Relaxed structures: F-43m AlP(110) on I-42d CuGaS2(110)

2 cells of AlP(110) on 1 of CuGaS2(110), with [1-12] along [1-11]; the film is strained by −2.9% and −4.2% in the plane and +2.6% along its normal. The learned potential PET-MAD placed the film on the substrate, for up to three pairs of terminations. DFT then relaxed up to 6 Å on each side of the interface, with the rest of the substrate held and the rest of the film rigid, and the same atoms of each slab alone.

The interface (20 Al, 12 Cu, 12 Ga, 20 P and 24 S atoms), relaxed in r2SCAN+rVV10:
88
Lattice="6.4373 0 0 -2.0646 6.0972 0 0 0 56" pbc="T T F"
S 3.248 2.337 7.559
S -1.048 5.406 7.883
Ga 2.928 0.373 8.404
Cu 5.068 3.237 8.412
Cu 2.353 2.87 9.581
S 0.088 2.283 9.791
S 2.195 5.25 9.758
Ga 4.312 6.092 9.756
S 3.263 2.287 11.625
Ga -1.013 3.061 11.635
S -1.018 5.346 11.642
Cu 1.143 6.093 11.62
Cu 0 0 13.511
S 0.029 2.285 13.513
Ga 2.186 3.049 13.511
S 2.218 5.337 13.509
Ga 3.219 0 15.387
S 3.25 2.288 15.389
Cu -1.032 3.049 15.387
S -1.003 5.334 15.385
Ga 0 0 17.263
S 0.031 2.288 17.261
Cu 2.186 3.049 17.263
S 2.216 5.334 17.264
Cu 3.219 0 19.138
S 3.248 2.285 19.137
Ga -1.032 3.049 19.138
S -1.001 5.337 19.14
Cu 0 0 21.014
S 0.029 2.285 21.016
Ga 2.186 3.049 21.014
S 2.218 5.337 21.012
Ga 3.219 0 22.89
S 3.25 2.288 22.892
Cu -1.032 3.049 22.89
S -1.003 5.334 22.888
S 0.03 2.288 24.773
Cu 2.185 3.051 24.765
S 2.21 5.332 24.762
Ga 4.363 6.094 24.756
S 3.239 2.273 26.634
Ga 5.374 3.068 26.621
S -1.009 5.343 26.627
Cu 1.142 6.09 26.634
S 0.077 2.242 28.483
S 2.221 5.32 28.481
Ga 2.288 3.058 28.568
Cu -2.043 6.033 28.56
P 3.341 2.187 30.433
P -0.97 5.302 30.372
Al 1.222 5.947 30.437
Al -0.92 3.025 30.464
P 0.115 2.187 32.394
Al 2.307 2.946 32.425
P 2.314 5.262 32.401
Al -1.904 5.956 32.39
P 3.339 2.2 34.395
Al -0.897 2.935 34.389
P -0.915 5.251 34.402
Al 1.285 5.976 34.391
P 0.121 2.2 36.382
Al 2.315 2.934 36.382
P 2.307 5.249 36.382
Al -1.936 5.983 36.382
P 3.339 2.2 38.363
Al -0.904 2.934 38.364
P -0.912 5.249 38.363
Al 1.282 5.983 38.364
P 0.121 2.2 40.345
Al 2.315 2.934 40.345
P 2.307 5.249 40.345
Al -1.936 5.983 40.345
P 3.339 2.2 42.326
Al -0.904 2.934 42.326
P -0.912 5.249 42.326
Al 1.282 5.983 42.326
P 0.098 2.219 44.327
Al 2.298 2.949 44.274
P 2.285 5.267 44.327
Al -1.952 5.998 44.274
P 3.344 2.203 46.244
P -0.907 5.252 46.244
Al -0.893 2.934 46.376
Al 1.294 5.982 46.376
Al 6.237 0.13 47.84
Al 1.986 3.179 47.84
P -0.018 2.307 48.483
P 2.168 5.356 48.483

The strained slab of F-43m AlP(110) alone (20 Al and 20 P atoms), relaxed in r2SCAN+rVV10:
40
Lattice="6.4373 0 0 -2.0646 6.0972 0 0 0 32" pbc="T T F"
P 3.187 2.305 6.846
P -1.065 5.354 6.846
Al 3.018 0.117 7.475
Al 5.205 3.166 7.475
Al 2.322 2.925 8.956
Al -1.93 5.974 8.956
P 0.115 2.199 9.086
P 2.301 5.248 9.086
P 3.307 2.219 11.011
P -0.944 5.267 11.011
Al -0.923 2.944 11.065
Al 1.263 5.992 11.065
P 0.114 2.2 13.025
Al 2.308 2.934 13.025
P 2.3 5.249 13.025
Al -1.943 5.982 13.025
P 3.332 2.2 15.006
Al -0.911 2.934 15.007
P -0.919 5.249 15.006
Al 1.276 5.982 15.007
P 0.114 2.2 16.988
Al 2.308 2.934 16.988
P 2.3 5.249 16.988
Al -1.943 5.982 16.988
P 3.332 2.2 18.969
Al -0.911 2.934 18.969
P -0.919 5.249 18.969
Al 1.276 5.982 18.969
Al 2.292 2.949 20.916
Al -1.959 5.997 20.916
P 0.091 2.218 20.97
P 2.278 5.267 20.97
P 3.337 2.203 22.887
P -0.914 5.252 22.887
Al -0.9 2.933 23.018
Al 1.287 5.982 23.018
Al 6.23 0.13 24.483
Al 1.979 3.178 24.483
P -0.025 2.307 25.125
P 2.161 5.356 25.125
